Relaxed point defects in HfVB4 (P6/mmm)

Each is one defect in a periodic cell, named by the atoms that it adds and removes. Nearby atoms may have rearranged, and its site needn't be the most stable one. Unless it was free, the lattice is the bulk crystal's, which may come from another functional.

Cu in place of one Hf atom (B64CuHf15V16), relaxed in r2SCAN:
96
Lattice="1.5323 7.9619 -6.5003 1.5323 7.9619 6.5003 7.6613 -2.654 6.5003" pbc="T T T"
Cu 1.536 7.963 -6.091
B 1.536 6.198 -4.719
B 3.063 7.079 -4.719
V 3.066 5.312 -3.246
V 1.535 7.963 -3.206
B 6.144 7.071 -1.759
B 3.067 12.401 -1.759
B 1.533 4.412 -1.75
B 1.536 6.188 -1.743
B 4.612 6.189 -1.75
B 3.071 7.074 -1.743
B 3.072 8.851 -1.744
B 4.601 9.734 -1.749
Hf 1.516 2.621 -0.009
Hf 3.071 5.302 -0.007
Hf 6.171 5.308 -0.009
Hf 1.535 7.963 -0.001
Hf 4.61 7.959 -0.006
Hf 3.068 10.629 -0.006
B 4.595 0.889 1.742
B 3.062 1.768 1.746
B 6.131 1.776 1.742
B 3.068 3.535 1.742
B 6.136 3.543 1.746
B 1.534 4.415 1.741
B 4.603 4.422 1.742
B 1.537 6.189 1.739
B 4.609 6.19 1.741
B 3.071 7.075 1.739
B 6.137 7.075 1.746
B 6.137 8.844 1.742
B 3.071 8.85 1.739
B 4.601 9.733 1.739
B 7.665 9.726 1.742
B 4.598 11.509 1.742
B 3.066 12.393 1.746
B 6.126 12.391 1.742
B 1.533 0.885 1.782
B 7.665 4.426 1.782
B 7.668 6.193 1.781
B 9.195 7.075 1.781
V 3.069 0.001 3.25
V 1.535 2.657 3.25
V 4.599 2.655 3.249
V 7.663 2.654 3.25
V 3.067 5.309 3.235
V 6.13 5.31 3.25
V 1.535 7.963 3.21
V 4.602 7.964 3.238
V 3.069 10.619 3.238
V 6.132 10.617 3.24
V 7.666 7.961 3.254
B 4.607 0.88 4.749
B 7.664 0.872 4.741
B 6.133 1.761 4.749
B 3.065 3.55 4.749
B 4.592 4.431 4.749
B 1.536 6.222 4.737
B 4.587 6.202 4.741
B 3.043 7.092 4.737
B 3.046 8.836 4.735
B 6.125 8.851 4.748
B 4.589 9.726 4.74
B 7.665 9.74 4.748
B 4.599 11.494 4.749
B 7.675 11.508 4.74
B 6.139 12.383 4.749
B 9.217 12.399 4.735
B 6.13 3.539 4.752
B 7.659 4.422 4.757
B 7.66 6.198 4.757
B 6.119 7.083 4.75
B 9.195 7.085 4.757
B 9.198 8.861 4.75
Hf 6.153 -0.035 6.491
Hf 7.663 2.644 6.495
Hf 4.599 2.655 6.492
Hf 3.046 5.346 6.491
Hf 6.121 5.314 6.495
Hf 4.561 7.964 6.491
Hf 7.66 7.971 6.494
Hf 6.132 10.617 6.494
Hf 9.215 10.651 6.491
B 7.664 0.88 8.246
B 6.13 3.539 8.239
B 7.66 4.422 8.239
B 4.594 6.198 8.246
B 7.66 6.198 8.24
B 6.122 7.083 8.241
B 9.194 7.084 8.24
B 9.197 8.858 8.242
V 7.662 2.654 9.738
V 6.129 5.309 9.738
V 7.664 7.963 9.735
B 7.688 6.181 11.237
B 9.195 7.051 11.237

Cu in place of one V atom (B64CuHf16V15), relaxed in r2SCAN:
96
Lattice="1.5323 7.9619 -6.5003 1.5323 7.9619 6.5003 7.6613 -2.654 6.5003" pbc="T T T"
B 3.072 7.068 -4.759
B 1.529 6.19 -4.741
Cu 1.774 8.1 -3.249
B 1.529 6.19 -1.758
B 1.53 4.43 -1.743
B 4.594 6.194 -1.742
B 3.072 7.068 -1.739
B 6.128 7.077 -1.743
B 3.084 8.858 -1.724
B 4.596 9.731 -1.743
B 3.063 12.384 -1.743
Hf 1.532 2.654 -0.002
Hf 4.597 2.654 0.005
Hf 3.062 5.309 -0.003
Hf 6.128 5.306 0
Hf 4.597 7.961 0.004
Hf 7.661 7.959 0.005
Hf 3.064 10.616 0.004
Hf 4.594 13.27 0.005
B 1.552 0.896 1.726
B 4.6 0.888 1.746
B 3.064 1.769 1.745
B 6.125 1.77 1.746
B 3.069 3.54 1.746
B 6.135 3.542 1.745
B 1.531 4.422 1.745
B 4.595 4.419 1.746
B 4.598 6.192 1.745
B 6.133 7.072 1.745
B 9.189 7.088 1.741
B 4.596 9.731 1.749
B 7.661 9.732 1.75
B 3.062 12.391 1.745
B 6.13 12.384 1.75
B 7.657 4.421 1.768
B 1.534 6.191 1.752
B 7.657 6.191 1.76
B 3.064 7.073 1.752
B 3.065 8.847 1.756
B 6.128 8.845 1.751
B 4.595 11.5 1.751
V 3.09 -0.001 3.251
V 6.123 0.012 3.251
V 7.654 2.643 3.251
V 1.544 2.676 3.251
V 4.598 2.654 3.251
V 3.072 5.297 3.251
V 6.116 5.308 3.251
V 4.591 7.962 3.251
V 7.653 7.975 3.251
V 3.061 10.611 3.251
V 6.126 10.614 3.251
V 4.604 13.256 3.251
B 7.657 4.421 4.734
B 7.657 6.191 4.742
B 3.064 7.073 4.75
B 3.065 8.847 4.746
B 9.191 12.384 4.747
B 4.6 0.888 4.756
B 7.661 0.886 4.757
B 6.125 1.77 4.756
B 3.069 3.54 4.756
B 6.135 3.542 4.757
B 4.595 4.419 4.756
B 1.534 6.191 4.751
B 4.598 6.192 4.757
B 6.133 7.072 4.757
B 9.189 7.088 4.761
B 6.128 8.845 4.751
B 9.193 8.843 4.758
B 4.596 9.731 4.753
B 7.661 9.732 4.752
B 4.595 11.5 4.751
B 7.66 11.5 4.754
B 6.13 12.384 4.753
Hf 4.597 2.654 6.497
Hf 7.659 2.654 6.502
Hf 6.128 5.306 6.502
Hf 9.191 5.306 6.504
Hf 4.597 7.961 6.498
Hf 7.661 7.959 6.497
Hf 9.192 10.615 6.5
Hf 10.723 13.268 6.499
B 7.661 0.881 8.244
B 6.128 3.538 8.249
B 4.594 6.194 8.244
B 6.128 7.077 8.245
B 9.194 8.847 8.246
B 7.659 4.422 8.255
B 7.661 6.195 8.252
B 9.19 7.079 8.253
V 7.664 2.657 9.751
V 6.134 5.309 9.751
V 9.192 5.307 9.751
B 7.661 6.195 11.251
B 9.19 7.079 11.25

Cu in place of one B atom (B63CuHf16V16), relaxed in r2SCAN:
96
Lattice="1.5323 7.9619 -6.5003 1.5323 7.9619 6.5003 7.6613 -2.654 6.5003" pbc="T T T"
B 1.534 6.186 -4.756
B 3.081 7.052 -4.752
V 3.054 5.313 -3.247
V 1.531 7.843 -3.211
B 4.597 6.19 -1.753
B 3.065 8.848 -1.769
B 1.531 4.421 -1.747
B 1.534 6.184 -1.739
B 3.067 7.074 -1.748
B 6.127 7.073 -1.748
B 4.602 9.729 -1.747
B 3.066 12.391 -1.747
Hf 1.559 2.669 -0.029
Hf 3.065 5.314 -0.001
Hf 6.115 5.3 -0.008
Hf 4.588 7.963 -0.003
Hf 3.063 10.615 -0.009
B 3.094 1.763 1.75
B 3.066 3.54 1.745
B 4.596 4.423 1.748
B 7.644 4.398 1.748
B 1.542 4.451 1.75
B 6.099 7.074 1.748
B 3.064 8.851 1.75
B 6.124 8.851 1.744
B 4.59 9.734 1.747
B 7.648 9.758 1.748
B 3.064 12.377 1.747
B 1.655 0.813 1.755
B 4.619 0.88 1.75
B 6.134 1.76 1.752
B 6.121 3.52 1.751
B 7.539 6.122 1.753
B 1.54 6.214 1.75
B 4.577 6.195 1.751
B 3.059 7.087 1.752
Cu 9.194 7.077 1.824
B 4.596 11.5 1.752
B 6.127 12.384 1.754
V 3.086 -0.012 3.253
V 1.635 2.713 3.292
V 4.591 2.655 3.254
V 7.674 2.655 3.251
V 3.063 5.302 3.254
V 6.109 5.296 3.25
V 4.604 7.972 3.251
V 7.558 8.02 3.29
V 3.063 10.615 3.251
V 6.128 10.604 3.254
B 6.129 1.772 4.748
B 6.127 3.537 4.748
B 4.595 6.191 4.748
B 7.663 6.193 4.73
B 3.067 7.076 4.748
B 9.194 7.077 4.691
B 9.195 8.847 4.731
B 4.6 11.502 4.748
B 7.659 11.502 4.748
B 6.126 12.383 4.746
B 4.6 0.885 4.751
B 7.661 0.887 4.754
B 3.076 3.545 4.763
B 4.598 4.424 4.755
B 7.656 4.419 4.751
B 1.534 6.195 4.751
B 6.123 7.074 4.751
B 3.067 8.845 4.754
B 6.123 8.852 4.761
B 4.595 9.732 4.753
B 7.66 9.736 4.752
B 9.189 12.385 4.752
Hf 6.102 0.015 6.471
Hf 4.595 2.66 6.501
Hf 7.661 2.668 6.494
Hf 3.069 5.303 6.501
Hf 6.131 5.309 6.499
Hf 9.194 5.314 6.488
Hf 1.531 7.931 6.471
Hf 4.609 7.954 6.494
Hf 7.667 7.959 6.488
Hf 6.135 10.614 6.5
Hf 9.191 10.608 6.497
B 7.661 4.429 8.249
B 7.667 6.196 8.245
B 6.134 7.074 8.249
B 9.194 7.077 8.247
B 9.197 8.844 8.25
B 7.661 1.027 8.255
B 6.122 3.557 8.251
B 4.609 6.177 8.251
V 6.139 5.314 9.75
V 7.662 2.679 9.753
V 9.184 5.313 9.752
V 7.661 7.951 9.752
B 7.659 6.191 11.259
B 9.193 7.077 11.264

Sr in place of one Hf atom (B64Hf15SrV16), relaxed in r2SCAN:
96
Lattice="1.5323 7.9619 -6.5003 1.5323 7.9619 6.5003 7.6613 -2.654 6.5003" pbc="T T T"
B 1.536 6.173 -4.68
B 3.084 7.067 -4.68
V 3.074 5.297 -3.229
V 1.535 7.963 -3.203
B 6.129 7.08 -1.759
B 3.067 12.383 -1.759
B 1.534 4.42 -1.748
B 1.537 6.192 -1.738
B 4.604 6.192 -1.749
B 3.068 7.076 -1.738
B 3.071 8.85 -1.738
B 4.601 9.733 -1.743
Sr 0.002 0.001 0.001
Hf 1.538 2.658 0.001
Hf 4.599 2.655 0.001
Hf 3.07 5.304 0.001
Hf 6.128 5.308 0.001
Hf 1.535 7.963 0.001
Hf 4.605 7.961 0.001
Hf 3.068 10.623 0.001
B 1.537 6.192 1.74
B 3.068 7.076 1.74
B 6.135 8.848 1.75
B 3.071 8.85 1.74
B 4.601 9.733 1.745
B 7.662 9.73 1.75
B 4.601 11.505 1.75
B 6.128 12.386 1.75
B 1.555 0.898 1.821
B 4.598 0.889 1.752
B 3.072 1.774 1.766
B 6.13 1.773 1.752
B 3.069 3.537 1.752
B 6.127 3.537 1.766
B 1.534 4.42 1.75
B 4.601 4.422 1.752
B 7.644 4.413 1.821
B 4.604 6.192 1.751
B 7.647 6.205 1.82
B 6.129 7.08 1.761
B 9.195 7.099 1.82
B 3.067 12.383 1.761
V 3.074 5.297 3.231
V 1.535 7.963 3.205
V 4.615 7.964 3.234
V 3.076 10.63 3.234
V 6.132 10.617 3.243
V 3.082 0.003 3.269
V 7.656 2.643 3.269
V 1.543 2.668 3.269
V 4.599 2.655 3.259
V 6.117 5.309 3.269
V 7.657 7.975 3.271
B 7.664 0.889 4.741
B 1.536 6.173 4.682
B 4.602 6.193 4.741
B 3.085 7.067 4.682
B 3.087 8.859 4.681
B 6.13 8.851 4.75
B 4.604 9.735 4.736
B 7.662 9.735 4.75
B 4.601 11.499 4.75
B 7.659 11.499 4.736
B 6.133 12.384 4.75
B 9.176 12.375 4.682
B 4.603 0.887 4.752
B 6.13 1.768 4.752
B 3.069 3.543 4.752
B 6.13 3.539 4.758
B 4.596 4.424 4.752
B 7.66 4.423 4.762
B 7.663 6.197 4.762
B 6.127 7.081 4.752
B 9.194 7.081 4.762
B 9.197 8.853 4.752
Hf 6.131 0.002 6.501
Hf 7.663 2.65 6.501
Hf 4.599 2.655 6.501
Hf 3.068 5.309 6.501
Hf 6.127 5.312 6.501
Hf 4.603 7.965 6.501
Hf 7.661 7.969 6.501
Hf 9.193 10.615 6.501
B 6.13 3.539 8.245
B 7.66 4.423 8.24
B 7.663 6.197 8.24
B 9.194 7.081 8.241
B 7.664 0.889 8.261
B 4.602 6.193 8.261
B 6.127 7.081 8.251
B 9.197 8.853 8.251
V 7.656 2.643 9.734
V 6.117 5.309 9.734
V 7.657 7.975 9.732
B 7.646 6.205 11.183
B 9.195 7.099 11.182

Sr in place of one V atom (B64Hf16SrV15), relaxed in r2SCAN:
96
Lattice="1.5323 7.9619 -6.5003 1.5323 7.9619 6.5003 7.6613 -2.654 6.5003" pbc="T T T"
Sr 1.535 7.964 -3.249
B 1.535 4.419 -1.733
B 4.604 6.191 -1.733
B 6.129 7.081 -1.746
B 4.608 9.738 -1.729
B 3.068 12.383 -1.746
B 1.536 6.143 -1.647
B 3.111 7.052 -1.647
B 3.115 8.875 -1.649
Hf 1.544 2.665 -0.029
Hf 3.074 5.298 0.027
Hf 6.119 5.306 -0.029
Hf 4.612 7.967 0.031
Hf 3.076 10.626 0.031
Hf 6.132 10.617 0.005
Hf 1.535 7.963 0.05
B 7.62 6.221 1.649
B 9.195 7.131 1.649
B 3.068 14.104 1.648
B 4.644 15.014 1.649
B 1.583 0.914 1.651
B 4.6 0.892 1.747
B 3.076 1.776 1.731
B 6.127 1.773 1.747
B 3.072 3.538 1.747
B 6.123 3.535 1.731
B 1.536 4.421 1.748
B 4.599 4.419 1.747
B 7.617 4.398 1.651
B 4.603 6.191 1.748
B 6.127 7.081 1.735
B 3.067 12.381 1.734
B 1.538 6.189 1.767
B 3.07 7.073 1.767
B 3.072 8.851 1.772
B 6.133 8.851 1.753
B 4.603 9.735 1.756
B 7.661 9.733 1.753
B 4.603 11.502 1.753
B 6.13 12.384 1.753
V 3.09 0.003 3.251
V 6.124 0.014 3.251
V 7.652 2.637 3.251
V 1.547 2.674 3.251
V 4.599 2.655 3.251
V 3.074 5.297 3.251
V 6.11 5.308 3.251
V 1.535 7.963 3.251
V 4.602 7.96 3.251
V 7.652 7.983 3.251
V 3.065 10.621 3.251
V 6.132 10.617 3.251
V 4.611 13.252 3.251
B 1.538 6.189 4.735
B 3.07 7.073 4.735
B 3.072 8.851 4.73
B 6.133 8.851 4.749
B 4.603 9.735 4.746
B 7.661 9.733 4.749
B 4.603 11.502 4.749
B 7.66 11.5 4.746
B 6.13 12.384 4.749
B 9.191 12.383 4.73
B 4.6 0.892 4.755
B 7.663 0.89 4.754
B 6.127 1.773 4.755
B 3.072 3.538 4.755
B 6.123 3.535 4.771
B 4.599 4.419 4.755
B 4.603 6.191 4.754
B 6.127 7.081 4.768
B 9.196 8.854 4.768
B 7.616 4.397 4.851
B 7.62 6.221 4.854
B 9.195 7.131 4.853
Hf 6.125 0.013 6.475
Hf 7.655 2.646 6.531
Hf 3.074 5.298 6.475
Hf 6.119 5.306 6.531
Hf 1.535 7.964 6.452
Hf 4.612 7.967 6.471
Hf 7.657 7.975 6.528
Hf 6.132 10.617 6.497
Hf 9.187 10.608 6.471
B 7.664 0.892 8.235
B 4.604 6.191 8.235
B 6.129 7.081 8.248
B 9.195 8.852 8.248
B 6.128 3.538 8.256
B 7.659 4.422 8.272
B 7.661 6.199 8.267
B 9.192 7.083 8.267
V 7.666 2.651 9.751
V 6.129 5.313 9.751
B 7.661 6.199 11.235
B 9.192 7.083 11.235

Sr in place of one B atom (B63Hf16SrV16), relaxed in r2SCAN:
96
Lattice="1.5323 7.9619 -6.5003 1.5323 7.9619 6.5003 7.6613 -2.654 6.5003" pbc="T T T"
B 1.536 6.153 -4.808
B 3.088 7.037 -4.784
V 3.046 5.308 -3.248
V 1.543 7.555 -3.192
B 4.591 6.19 -1.766
B 6.127 7.071 -1.761
B 3.06 8.859 -1.771
B 1.528 4.402 -1.738
B 1.54 6.144 -1.698
B 3.078 7.066 -1.728
B 4.627 9.73 -1.722
B 3.078 12.411 -1.722
Hf 6.082 5.281 -0.065
Hf 1.542 2.66 -0.022
Hf 3.069 5.311 -0.001
Hf 1.536 7.963 0.013
Hf 4.59 7.963 -0.011
Hf 3.077 10.623 0.014
B 7.435 6.062 1.548
B 1.756 0.752 1.573
B 3.107 1.769 1.728
B 6.122 3.513 1.739
B 3.097 3.557 1.709
B 4.614 4.433 1.733
B 7.645 4.387 1.708
B 1.553 4.46 1.728
B 4.571 6.199 1.739
B 6.09 7.082 1.708
B 3.065 8.854 1.75
B 6.096 8.87 1.692
B 4.584 9.743 1.735
B 7.639 9.772 1.717
B 3.069 12.368 1.735
B 4.63 0.88 1.752
B 6.139 1.762 1.757
B 1.545 6.223 1.752
B 3.063 7.089 1.757
B 4.602 11.504 1.752
B 6.13 12.386 1.751
Sr 9.187 7.073 2.548
V 3.077 -0.006 3.236
V 7.688 2.652 3.249
V 6.125 5.306 3.225
V 4.609 7.986 3.249
V 4.601 2.661 3.255
V 1.885 2.857 3.329
V 3.073 5.308 3.255
V 7.314 8.175 3.308
V 3.065 10.616 3.25
V 6.12 10.6 3.252
B 7.659 0.887 4.742
B 6.138 1.776 4.738
B 6.133 3.545 4.735
B 4.605 6.193 4.735
B 7.682 6.205 4.725
B 3.074 7.081 4.738
B 3.066 8.843 4.742
B 9.202 8.836 4.729
B 7.656 11.497 4.734
B 6.114 12.377 4.731
B 9.187 12.386 4.739
B 4.611 0.881 4.752
B 3.123 3.572 4.813
B 4.625 4.439 4.755
B 7.655 4.418 4.767
B 1.536 6.206 4.752
B 6.122 7.075 4.767
B 6.091 8.878 4.803
B 4.576 9.738 4.762
B 7.658 9.749 4.772
B 4.589 11.496 4.751
B 9.205 7.084 4.955
Hf 6.113 0.007 6.467
Hf 4.607 2.669 6.497
Hf 7.661 2.7 6.462
Hf 3.082 5.309 6.497
Hf 6.135 5.311 6.499
Hf 1.53 7.945 6.467
Hf 4.637 7.939 6.462
Hf 7.664 7.965 6.513
Hf 6.134 10.618 6.499
Hf 9.192 10.609 6.489
B 7.659 1.144 8.073
B 6.118 3.567 8.242
B 7.662 4.426 8.249
B 4.616 6.169 8.242
B 7.667 6.196 8.247
B 6.132 7.076 8.249
B 9.201 8.843 8.25
B 9.195 7.078 8.26
V 7.663 2.668 9.737
V 6.144 5.316 9.743
V 9.176 5.32 9.751
V 7.663 7.941 9.751
B 7.653 6.188 11.244
B 9.189 7.075 11.269

Sc in place of one Hf atom (B64Hf15ScV16), relaxed in r2SCAN:
96
Lattice="1.5323 7.9619 -6.5003 1.5323 7.9619 6.5003 7.6613 -2.654 6.5003" pbc="T T T"
B 1.535 6.2 -4.753
B 3.062 7.081 -4.752
V 3.067 5.309 -3.247
V 1.535 7.963 -3.24
B 1.534 4.423 -1.749
B 1.535 6.193 -1.748
B 4.602 6.194 -1.748
B 3.067 7.078 -1.748
B 6.134 7.077 -1.75
B 3.068 8.848 -1.748
B 4.599 9.732 -1.748
B 3.067 12.389 -1.75
Sc 0.003 0.002 0.001
Hf 1.533 2.651 0.001
Hf 4.6 2.656 0.001
Hf 3.068 5.307 0.001
Hf 6.138 5.309 0.001
Hf 1.534 7.963 0.001
Hf 4.601 7.962 0.001
Hf 3.067 10.619 0.001
B 1.53 0.884 1.748
B 7.669 4.427 1.748
B 1.536 6.193 1.75
B 7.67 6.191 1.748
B 3.067 7.078 1.75
B 9.196 7.073 1.748
B 3.068 8.848 1.749
B 4.599 9.732 1.75
B 4.599 0.887 1.751
B 3.065 1.769 1.752
B 6.131 1.772 1.751
B 3.067 3.539 1.751
B 6.134 3.541 1.752
B 1.534 4.423 1.751
B 4.6 4.424 1.751
B 4.602 6.194 1.75
B 6.134 7.077 1.752
B 6.133 8.847 1.75
B 7.664 9.731 1.75
B 4.599 11.504 1.75
B 3.067 12.389 1.752
B 6.13 12.387 1.75
V 6.132 0.002 3.249
V 3.067 5.309 3.249
V 1.535 7.963 3.242
V 4.601 7.963 3.249
V 3.067 10.619 3.249
V 3.069 0.001 3.253
V 1.535 2.657 3.253
V 4.599 2.655 3.252
V 7.663 2.653 3.253
V 6.13 5.31 3.253
V 7.664 7.964 3.253
V 6.132 10.617 3.25
B 4.597 9.731 4.75
B 7.666 11.503 4.75
B 4.601 0.885 4.752
B 7.664 0.884 4.751
B 6.132 1.769 4.752
B 3.067 3.542 4.752
B 6.132 3.54 4.752
B 4.598 4.426 4.752
B 7.663 4.424 4.752
B 1.535 6.2 4.755
B 4.598 6.196 4.75
B 7.664 6.195 4.752
B 3.062 7.082 4.755
B 6.129 7.079 4.752
B 9.195 7.079 4.752
B 3.063 8.845 4.754
B 6.131 8.849 4.751
B 9.197 8.85 4.752
B 7.664 9.734 4.752
B 4.6 11.501 4.751
B 6.132 12.386 4.752
B 9.201 12.389 4.755
Hf 6.135 -0.004 6.501
Hf 4.599 2.655 6.501
Hf 7.664 2.653 6.501
Hf 3.064 5.315 6.501
Hf 6.13 5.31 6.501
Hf 4.595 7.964 6.501
Hf 7.663 7.965 6.501
Hf 9.199 10.623 6.501
B 6.132 3.54 8.25
B 7.663 4.424 8.25
B 7.664 6.195 8.25
B 9.195 7.079 8.25
B 7.664 0.884 8.252
B 4.598 6.196 8.252
B 6.129 7.079 8.251
B 9.197 8.85 8.251
V 7.663 2.653 9.749
V 6.13 5.31 9.749
B 7.67 6.191 11.255
B 9.196 7.072 11.255

Sc in place of one V atom (B64Hf16ScV15, net moment 0.5 μB), relaxed in r2SCAN:
96
Lattice="1.5323 7.9619 -6.5003 1.5323 7.9619 6.5003 7.6613 -2.654 6.5003" pbc="T T T"
B 1.536 6.177 -4.785
B 3.082 7.069 -4.785
Sc 1.535 7.963 -3.249
B 1.535 4.425 -1.741
B 1.536 6.176 -1.713
B 4.6 6.194 -1.741
B 3.082 7.069 -1.713
B 6.129 7.08 -1.747
B 3.084 8.858 -1.714
B 4.6 9.733 -1.739
B 3.067 12.384 -1.747
Hf 1.539 2.66 -0.013
Hf 4.599 2.655 0.002
Hf 3.07 5.305 0.011
Hf 6.126 5.308 -0.012
Hf 1.535 7.963 0.023
Hf 4.606 7.965 0.015
Hf 3.071 10.622 0.015
B 1.551 0.896 1.716
B 4.6 0.889 1.749
B 3.068 1.771 1.741
B 6.129 1.772 1.749
B 3.069 3.539 1.749
B 6.131 3.54 1.741
B 1.535 4.422 1.749
B 4.599 4.422 1.749
B 7.647 4.415 1.717
B 4.602 6.193 1.749
B 7.649 6.203 1.716
B 6.131 7.078 1.743
B 9.195 7.096 1.715
B 3.067 12.387 1.743
B 1.537 6.191 1.758
B 3.068 7.075 1.758
B 3.07 8.85 1.761
B 6.133 8.849 1.751
B 4.601 9.733 1.752
B 7.662 9.732 1.751
B 4.601 11.502 1.751
B 6.13 12.385 1.751
V 3.069 0.002 3.251
V 6.128 0.008 3.251
V 1.536 2.657 3.251
V 4.599 2.655 3.251
V 7.663 2.654 3.251
V 3.071 5.303 3.251
V 6.13 5.309 3.251
V 1.535 7.963 3.251
V 4.597 7.962 3.251
V 7.662 7.966 3.251
V 3.064 10.616 3.251
V 6.132 10.617 3.251
V 4.601 13.269 3.251
B 1.537 6.191 4.744
B 3.068 7.075 4.744
B 3.07 8.849 4.742
B 4.601 9.733 4.75
B 9.194 12.385 4.742
B 4.6 0.889 4.753
B 7.664 0.889 4.753
B 6.129 1.772 4.753
B 3.07 3.539 4.753
B 6.131 3.54 4.761
B 4.599 4.422 4.753
B 7.647 4.415 4.785
B 4.602 6.193 4.754
B 7.649 6.204 4.787
B 6.131 7.078 4.759
B 9.196 7.097 4.787
B 6.133 8.849 4.751
B 9.197 8.848 4.76
B 7.662 9.732 4.752
B 4.601 11.502 4.751
B 7.663 11.501 4.75
B 6.13 12.385 4.752
Hf 6.129 0.006 6.491
Hf 4.599 2.655 6.5
Hf 7.659 2.651 6.514
Hf 3.07 5.305 6.491
Hf 6.126 5.308 6.514
Hf 1.535 7.963 6.479
Hf 4.605 7.964 6.487
Hf 7.661 7.968 6.512
Hf 9.192 10.613 6.488
B 7.664 0.886 8.243
B 4.6 6.194 8.243
B 6.129 7.08 8.249
B 9.196 8.851 8.249
B 6.13 3.539 8.252
B 7.661 4.423 8.261
B 7.663 6.197 8.258
B 9.194 7.081 8.258
V 7.665 2.657 9.751
V 6.134 5.31 9.751
B 7.663 6.197 11.244
B 9.194 7.081 11.245

Sc in place of one B atom (B63Hf16ScV16), relaxed in r2SCAN:
96
Lattice="1.5323 7.9619 -6.5003 1.5323 7.9619 6.5003 7.6613 -2.654 6.5003" pbc="T T T"
B 1.538 6.151 -4.787
B 3.09 7.035 -4.764
V 1.554 7.602 -3.187
B 4.6 6.187 -1.755
B 6.133 7.071 -1.752
B 3.063 8.854 -1.815
B 1.529 4.402 -1.736
B 1.54 6.143 -1.717
B 3.083 7.064 -1.737
B 4.624 9.725 -1.739
B 3.073 12.411 -1.739
Hf 1.535 2.655 0.013
Hf 4.602 2.654 0.003
Hf 3.068 5.312 0.003
Hf 6.095 5.288 -0.036
Hf 1.535 7.968 -0.021
Hf 4.591 7.965 -0.011
Hf 7.652 7.965 -0.001
Hf 3.071 10.62 -0.02
Hf 3.062 15.914 -0.001
B 7.487 6.092 1.62
B 1.698 0.788 1.657
B 4.63 0.879 1.748
B 3.111 1.768 1.742
B 6.14 1.757 1.747
B 6.126 3.513 1.739
B 3.095 3.556 1.726
B 4.611 4.431 1.735
B 7.647 4.383 1.728
B 1.554 4.464 1.743
B 1.544 6.224 1.748
B 4.574 6.203 1.739
B 3.059 7.093 1.747
B 6.087 7.085 1.728
B 3.061 8.855 1.738
B 6.096 8.872 1.713
B 4.579 9.744 1.732
B 7.638 9.774 1.737
B 4.599 11.502 1.744
B 3.067 12.364 1.732
B 6.131 12.386 1.747
Sc 9.172 7.065 2.467
V 3.096 -0.019 3.241
V 7.674 2.637 3.248
V 6.106 5.295 3.23
V 4.588 7.981 3.247
V 3.063 10.615 3.249
V 4.618 2.654 3.252
V 1.833 2.828 3.32
V 3.075 5.326 3.252
V 7.36 8.16 3.313
V 6.116 10.622 3.252
V 4.595 13.256 3.252
B 6.134 3.539 4.742
B 4.6 6.197 4.742
B 7.683 6.205 4.673
B 9.2 8.841 4.685
B 7.658 11.506 4.745
B 6.119 12.379 4.742
B 9.191 12.392 4.749
B 4.616 0.878 4.758
B 7.662 0.883 4.756
B 6.138 1.769 4.75
B 3.115 3.567 4.782
B 4.618 4.435 4.754
B 7.656 4.416 4.751
B 1.536 6.213 4.758
B 3.069 7.085 4.75
B 6.12 7.076 4.751
B 9.202 7.082 4.778
B 3.064 8.848 4.756
B 6.09 8.878 4.783
B 4.577 9.739 4.764
B 7.659 9.753 4.763
B 4.589 11.496 4.761
Hf 4.604 2.666 6.498
Hf 7.663 2.686 6.484
Hf 3.078 5.308 6.498
Hf 6.136 5.312 6.492
Hf 4.625 7.947 6.484
Hf 7.668 7.962 6.479
Hf 9.194 10.609 6.49
B 7.66 1.076 8.158
B 6.121 3.566 8.242
B 7.664 4.433 8.244
B 4.617 6.172 8.242
B 7.67 6.198 8.237
B 6.139 7.075 8.244
B 9.194 7.077 8.24
B 9.2 8.839 8.239
V 7.661 2.691 9.741
V 6.142 5.315 9.747
V 9.184 5.321 9.75
V 7.667 7.947 9.75
B 7.66 6.192 11.256
B 9.19 7.075 11.277
